Relaxed structures from a DFT study of one Ir atom on free-standing monolayer h-BN with a single B vacancy whose 3 rim atoms are replaced by O

They can include metastable forms and reference structures, such as a clean host or a free molecule. Learned potentials proposed many of the starting structures, and made any amorphous part.

A slab (B35IrN33O3, net moment 3 μB), relaxed in r2SCAN+rVV10:
72
Lattice="14.9964 0 0 -7.4982 12.9873 0 0 0 14" pbc="T T F"
O -0.001 1.541 5.945
B -1.219 2.171 5.948
B 1.216 2.171 5.948
N -1.251 3.613 5.946
N 1.248 3.613 5.946
B -0.001 4.334 5.946
B 12.496 4.328 5.95
B 7.497 -0.001 5.98
N 2.462 1.422 5.956
N 4.987 1.44 5.97
N 7.497 1.442 5.972
N 10.006 1.44 5.969
N 12.532 1.422 5.955
B 3.724 2.149 5.959
B 11.27 2.149 5.959
B 6.242 2.161 5.967
B 8.752 2.161 5.966
N 3.741 3.596 5.953
N 6.245 3.604 5.96
N 8.748 3.604 5.96
N 11.253 3.596 5.953
B 2.498 4.328 5.95
B 4.993 4.32 5.957
B 7.497 4.324 5.962
B 10.001 4.32 5.957
N -2.501 5.77 5.954
N -0.001 5.774 5.951
N 2.498 5.77 5.954
N 4.996 5.766 5.962
N 7.497 5.77 5.969
N 9.997 5.766 5.962
B -1.251 6.492 5.957
B 1.248 6.492 5.957
B 3.747 6.489 5.963
B 6.246 6.49 5.973
B 8.748 6.49 5.974
B 11.247 6.489 5.964
N -3.747 7.931 5.978
N -1.25 7.933 5.967
N 1.247 7.933 5.967
N 3.744 7.931 5.977
N 6.246 7.938 5.992
N 8.748 7.938 5.993
B 7.497 8.649 6.04
B -4.991 8.655 6.005
B -2.497 8.654 5.979
B -0.002 8.655 5.97
B 2.494 8.654 5.978
B 4.988 8.655 6.004
N -4.977 10.091 6.037
N -2.491 10.095 5.988
N -0.002 10.097 5.978
N 2.488 10.095 5.987
N 4.974 10.091 6.036
N 7.497 10.14 6.032
B -3.735 10.816 6.011
B -1.247 10.821 5.983
B 1.244 10.821 5.982
B 3.732 10.816 6.01
O -6.155 12.227 5.982
O 6.152 12.227 5.98
N -3.738 12.26 6.004
N -1.248 12.264 5.985
N 1.245 12.264 5.984
N 3.735 12.261 6.003
B -5.001 12.959 5.982
B -2.497 12.985 5.986
B 2.494 12.985 5.985
B 4.998 12.959 5.98
B -6.197 10.862 6.129
B 6.193 10.862 6.127
Ir 7.498 10.344 8.055

A slab (B35IrN33O3, net moment 1 μB), relaxed in r2SCAN+rVV10:
72
Lattice="14.9964 0 0 -7.4982 12.9873 0 0 0 14" pbc="T T F"
N 2.464 1.423 6.043
N 12.53 1.423 6.044
O -0.001 1.538 6.022
O -6.168 12.218 6.035
O 6.165 12.218 6.04
B 5 0.001 6.102
B 7.497 0.001 6.108
B 9.993 0.001 6.099
N 4.987 1.442 6.089
N 7.497 1.444 6.1
N 10.006 1.442 6.087
B -1.23 2.179 6.07
B 1.228 2.179 6.07
B 3.727 2.152 6.075
B 6.242 2.164 6.096
B 8.751 2.164 6.095
B 11.267 2.152 6.074
N -1.251 3.615 6.094
N 1.248 3.615 6.095
N 3.741 3.599 6.088
N 6.246 3.607 6.093
N 8.748 3.607 6.093
N 11.252 3.599 6.087
B -0.001 4.337 6.106
B 2.5 4.331 6.101
B 4.994 4.325 6.096
B 7.497 4.329 6.095
B 9.999 4.325 6.095
B 12.494 4.331 6.1
N -2.502 5.773 6.111
N -0.001 5.776 6.116
N 2.499 5.773 6.11
N 4.998 5.772 6.102
N 7.497 5.774 6.095
N 9.995 5.772 6.101
B -1.252 6.495 6.119
B 1.25 6.495 6.118
B 3.749 6.493 6.109
B 6.249 6.498 6.098
B 8.745 6.498 6.098
B 11.245 6.493 6.11
N -3.751 7.935 6.113
N -1.251 7.937 6.122
N 1.248 7.937 6.121
N 3.748 7.935 6.11
N 6.251 7.946 6.092
N 8.743 7.946 6.093
B -2.5 8.656 6.12
B -0.001 8.658 6.124
B 2.498 8.656 6.117
B 4.997 8.655 6.102
B 7.497 8.683 6.081
B 9.997 8.655 6.104
N -4.994 10.098 6.1
N -2.498 10.099 6.119
N -0.001 10.101 6.122
N 2.495 10.099 6.115
N 4.991 10.098 6.097
N 7.497 10.141 6.052
B -6.227 10.834 6.078
B -3.743 10.819 6.11
B -1.249 10.823 6.12
B 1.247 10.823 6.117
B 3.741 10.819 6.106
B 6.225 10.834 6.078
N -3.744 12.262 6.098
N -1.25 12.266 6.112
N 1.247 12.266 6.109
N 3.742 12.262 6.094
B -4.998 12.962 6.074
B 4.995 12.962 6.074
Ir 0.001 0.014 7.978

A slab (B35IrN33O3, net moment 3 μB), relaxed in r2SCAN+rVV10:
72
Lattice="14.9964 0 0 -7.4982 12.9873 0 0 0 14" pbc="T T F"
N 2.447 1.414 6.031
N 12.514 1.414 6.03
O -0.018 1.528 6.024
N 7.481 10.132 6.032
O -6.184 12.209 6.027
O 6.149 12.209 6.026
N 4.971 1.433 6.066
N 7.481 1.435 6.075
N 9.99 1.433 6.065
B 3.711 2.143 6.055
B 11.251 2.143 6.054
B -1.247 2.169 6.057
B 1.212 2.169 6.058
B 6.226 2.155 6.071
B 8.735 2.155 6.07
N -1.267 3.606 6.074
N 1.232 3.605 6.075
N 3.725 3.59 6.066
N 6.229 3.598 6.067
N 8.732 3.598 6.067
N 11.236 3.59 6.064
B -0.018 4.328 6.087
B 2.484 4.322 6.079
B 4.978 4.316 6.071
B 7.481 4.32 6.068
B 9.983 4.316 6.07
B 12.477 4.322 6.078
N -2.518 5.764 6.09
N -0.018 5.767 6.099
N 2.483 5.764 6.091
N 4.982 5.763 6.076
N 7.481 5.765 6.067
N 9.979 5.763 6.075
B -1.269 6.486 6.101
B 1.233 6.486 6.101
B 3.733 6.484 6.087
B 6.233 6.489 6.071
B 8.728 6.489 6.071
B 11.228 6.484 6.086
N -3.767 7.926 6.09
N -1.267 7.928 6.106
N 1.232 7.928 6.106
N 3.732 7.926 6.091
N 6.235 7.937 6.066
N 8.726 7.937 6.066
B -2.517 8.647 6.101
B -0.018 8.649 6.109
B 2.481 8.647 6.101
B 4.98 8.646 6.08
B 9.981 8.646 6.079
B 7.481 8.673 6.056
N -5.01 10.089 6.076
N -2.514 10.09 6.099
N -0.018 10.092 6.106
N 2.479 10.09 6.099
N 4.975 10.089 6.076
B -6.244 10.824 6.06
B -3.76 10.81 6.088
B -1.266 10.814 6.101
B 1.231 10.814 6.101
B 3.725 10.81 6.087
B 6.209 10.825 6.059
N -3.761 12.253 6.076
N -1.266 12.257 6.09
N 1.231 12.257 6.09
N 3.725 12.253 6.075
B -5.015 12.953 6.059
B -2.514 12.979 6.079
B -0.018 12.98 6.086
B 2.479 12.979 6.078
B 4.979 12.953 6.058
Ir 7.479 12.982 7.976

A slab (B35IrN33O3, net moment 3 μB), relaxed in r2SCAN+rVV10:
72
Lattice="14.9964 0 0 -7.4982 12.9873 0 0 0 14" pbc="T T F"
O 5.366 12.95 5.722
Ir 6.906 12.485 6.736
B 12.369 0.134 7.022
B 6.37 10.755 7.532
N 3.75 12.28 7.522
N 12.489 1.51 7.619
O -0.033 1.566 7.618
B 3.8 10.848 7.634
B 13.711 2.221 7.743
N 5.064 10.106 7.657
O -6.185 12.123 7.739
N 2.434 1.386 7.778
N 10.001 1.447 7.848
B 1.212 2.177 7.762
N 2.545 10.11 7.819
B -5.012 12.924 7.816
B 2.519 12.982 7.754
N 4.975 1.419 7.917
B 3.716 2.127 7.869
B 11.25 2.183 7.869
N 1.248 3.604 7.894
N 3.736 3.574 7.91
B 2.505 4.324 7.925
N 3.782 7.939 7.91
B 2.536 8.67 7.903
B 5.037 8.67 7.872
B 1.287 10.822 7.894
N 1.264 12.262 7.884
B 0.013 12.975 7.942
N 7.493 1.431 7.958
B 6.24 2.144 7.964
B 8.753 2.151 7.971
N -1.248 3.629 7.997
N 6.243 3.585 8.011
B 0.003 4.341 7.992
B 4.995 4.304 7.977
N 5.005 5.75 8
N 2.516 5.766 7.966
B 1.273 6.499 8.012
B 3.769 6.494 7.961
N 1.282 7.941 7.997
N 6.269 7.917 8.035
N 7.558 10.041 8.004
N 0.031 10.098 8.003
B -6.193 10.727 7.989
B -1.221 10.811 8.037
N -3.759 12.236 7.956
N -1.246 12.253 7.983
B -2.499 12.966 7.952
N 8.749 3.592 8.095
N 11.251 3.611 8.1
B -2.501 4.335 8.112
B 7.498 4.307 8.097
N 0.02 5.776 8.071
B 6.256 6.474 8.073
B 7.526 8.613 8.13
B 0.031 8.657 8.051
N -2.471 10.087 8.127
B -3.719 10.792 8.088
B 10 4.314 8.164
N 7.503 5.749 8.163
N -2.481 5.77 8.211
B -1.23 6.492 8.153
B 8.759 6.462 8.243
N -1.221 7.933 8.154
B -2.472 8.643 8.195
N -4.957 10.059 8.172
N 10.01 5.752 8.262
B -3.734 6.475 8.264
N -3.72 7.916 8.278
N 8.772 7.901 8.267
B -4.972 8.615 8.259

A slab (B35IrN33O3, net moment 1 μB), relaxed in r2SCAN+rVV10:
72
Lattice="14.9964 0 0 -7.4982 12.9873 0 0 0 14" pbc="T T F"
N 7.496 10.138 6.007
O -6.161 12.228 5.997
O 6.158 12.228 6
N 2.46 1.425 6.136
N 12.534 1.424 6.139
N 6.25 7.945 6.129
N 8.744 7.945 6.13
B -4.994 8.655 6.144
B 4.991 8.655 6.144
B 7.497 8.67 6.099
N -4.981 10.092 6.134
N 4.979 10.092 6.136
B -6.212 10.839 6.125
B 6.209 10.839 6.125
N -3.743 12.263 6.148
B -4.998 12.966 6.103
B 4.995 12.966 6.106
B 5 0 6.17
B 7.497 0.002 6.185
B 9.993 0 6.172
N 4.986 1.442 6.167
N 7.497 1.444 6.18
N 10.007 1.442 6.17
O -0.001 1.542 6.161
B -1.219 2.175 6.157
B 1.216 2.175 6.155
B 3.724 2.153 6.159
B 6.242 2.164 6.174
B 8.752 2.164 6.175
B 11.269 2.153 6.162
N -1.251 3.616 6.169
N 1.248 3.616 6.167
N 3.741 3.599 6.167
N 6.245 3.607 6.169
N 8.748 3.607 6.171
N 11.253 3.599 6.171
B -2.501 4.331 6.173
B -0.001 4.338 6.175
B 2.498 4.331 6.17
B 4.994 4.325 6.168
B 7.497 4.329 6.167
B 10 4.325 6.171
N -2.501 5.772 6.177
N -0.001 5.777 6.183
N 2.498 5.772 6.175
N 4.998 5.771 6.163
N 7.497 5.774 6.155
N 9.996 5.771 6.166
B -1.252 6.495 6.183
B 1.249 6.495 6.182
B 3.747 6.492 6.168
B 6.248 6.496 6.151
B 8.746 6.496 6.152
B 11.246 6.492 6.17
N -3.748 7.933 6.164
N -1.25 7.936 6.185
N 1.247 7.936 6.185
N 3.745 7.933 6.163
B -2.499 8.656 6.176
B -0.001 8.658 6.188
B 2.496 8.656 6.175
N -2.494 10.099 6.172
N -0.001 10.101 6.189
N 2.491 10.099 6.174
B -3.739 10.817 6.153
B -1.248 10.823 6.183
B 1.245 10.823 6.184
B 3.736 10.817 6.155
N -1.25 12.267 6.183
N 1.247 12.267 6.185
N 3.74 12.263 6.151
Ir 7.506 11.496 8.003

A slab (B35IrN33O3, net moment 1 μB), relaxed in r2SCAN+rVV10:
72
Lattice="14.9964 0 0 -7.4982 12.9873 0 0 0 14" pbc="T T F"
Ir 7.513 11.498 5.995
B 5 0 7.831
B 7.497 0.002 7.816
B 9.993 0 7.829
N 4.986 1.442 7.835
N 7.497 1.444 7.822
N 10.007 1.442 7.832
O -0.001 1.542 7.845
B -1.219 2.175 7.847
B 1.216 2.175 7.85
B 3.724 2.153 7.844
B 6.242 2.164 7.828
B 8.752 2.164 7.826
B 11.269 2.153 7.839
N -1.251 3.616 7.834
N 1.248 3.616 7.837
N 3.741 3.599 7.835
N 6.245 3.607 7.832
N 8.748 3.607 7.83
N 11.253 3.599 7.831
B -2.501 4.331 7.829
B -0.001 4.338 7.829
B 2.498 4.331 7.833
B 4.994 4.324 7.833
B 7.497 4.329 7.834
B 10 4.325 7.83
N -2.501 5.772 7.824
N -0.002 5.777 7.82
N 2.498 5.772 7.828
N 4.997 5.771 7.837
N 7.497 5.774 7.844
N 9.996 5.771 7.834
B -1.252 6.495 7.819
B 1.249 6.495 7.821
B 3.747 6.492 7.834
B 6.248 6.496 7.848
B 8.746 6.496 7.846
B 11.246 6.492 7.83
N -3.748 7.933 7.834
N -1.25 7.936 7.816
N 1.247 7.936 7.817
N 3.745 7.933 7.837
B -2.499 8.656 7.824
B -0.002 8.658 7.814
B 2.495 8.656 7.826
N -2.494 10.099 7.827
N -0.002 10.101 7.812
N 2.491 10.099 7.828
B -3.739 10.817 7.845
B -1.248 10.823 7.817
B 1.245 10.823 7.817
B 3.736 10.817 7.845
N -1.25 12.267 7.817
N 1.247 12.267 7.817
N 3.74 12.263 7.85
N 2.46 1.425 7.867
N 12.534 1.424 7.861
N 6.249 7.945 7.869
N 8.744 7.945 7.867
B -4.994 8.656 7.852
B 4.991 8.655 7.855
B 7.497 8.67 7.897
N -4.982 10.092 7.861
N 4.978 10.092 7.864
B -6.212 10.839 7.869
B 6.209 10.838 7.874
N -3.743 12.263 7.852
B -4.998 12.966 7.898
B 4.995 12.965 7.892
N 7.496 10.137 7.989
O -6.161 12.228 8.005
O 6.158 12.227 7.993
